Relaxed surfaces of GaAlBi2 (I-42d)

Miller indices refer to the conventional cell with roughly a = 6.5 Å, c = 12.9 Å. A slab's termination, or an adsorbate's site, needn't be the most stable one. Unless it was free, the lattice is the bulk crystal's, which may come from another functional.

A (110) slab with H added as an adsorbate (Al4Bi8Ga4H), relaxed in RPBE with the first 8 atoms held:
17
Lattice="7.9808 0 0 -2.6611 7.524 0 0 0 21.3795" pbc="T T F"
Bi -0.022 2.833 5.675
Bi 2.631 6.616 5.685
Al 7.691 0.206 6.608
Ga 2.403 3.954 6.573
Al -1.159 3.635 8.123
Ga 1.479 7.417 8.141
Bi 4.141 2.73 8.395
Bi -1.204 6.472 8.371
Bi 0.163 2.72 10.482
Bi 2.692 6.501 10.521
Ga -2.585 7.389 10.723
Al 2.873 3.666 10.77
Ga 6.339 3.867 12.312
Al 4.193 0.084 12.86
Bi -1.152 6.542 12.954
Bi 3.921 2.878 13.237
H 2.308 6.965 14.118

A (102) slab with H added as an adsorbate (Al8Bi16Ga8H), relaxed in RPBE with the first 16 atoms held:
33
Lattice="6.5158 0 0 0 18.4304 0 0 0 21.3799" pbc="T T F"
Bi 4.854 2.325 5.691
Bi 4.839 6.91 5.676
Bi 4.851 11.499 5.669
Bi 4.869 16.126 5.69
Ga 6.193 0.013 6.579
Al 6.164 4.625 6.608
Al 6.153 9.203 6.602
Ga 6.188 13.806 6.575
Ga 3.45 2.313 8.144
Ga 3.437 6.915 8.135
Al 3.456 11.504 8.116
Al 3.469 16.116 8.137
Bi 1.782 4.61 8.397
Bi 1.784 9.222 8.373
Bi 1.817 13.814 8.374
Bi 1.814 18.418 8.388
Bi 5.065 2.31 10.503
Bi 5.035 6.952 10.5
Bi 4.925 11.507 10.529
Bi 5.07 16.086 10.485
Al 0.202 18.41 10.735
Al 0.189 4.648 10.757
Ga 0.207 9.29 10.771
Ga 0.2 13.717 10.752
Ga 2.905 2.316 12.285
Al 2.868 6.951 12.266
Ga 2.911 16.078 12.287
Al 3.347 11.464 12.886
Bi 1.619 13.753 13.148
Bi 1.582 4.63 13.2
Bi 1.572 9.232 13.2
Bi 1.6 18.417 13.177
H 4.395 11.476 14.115
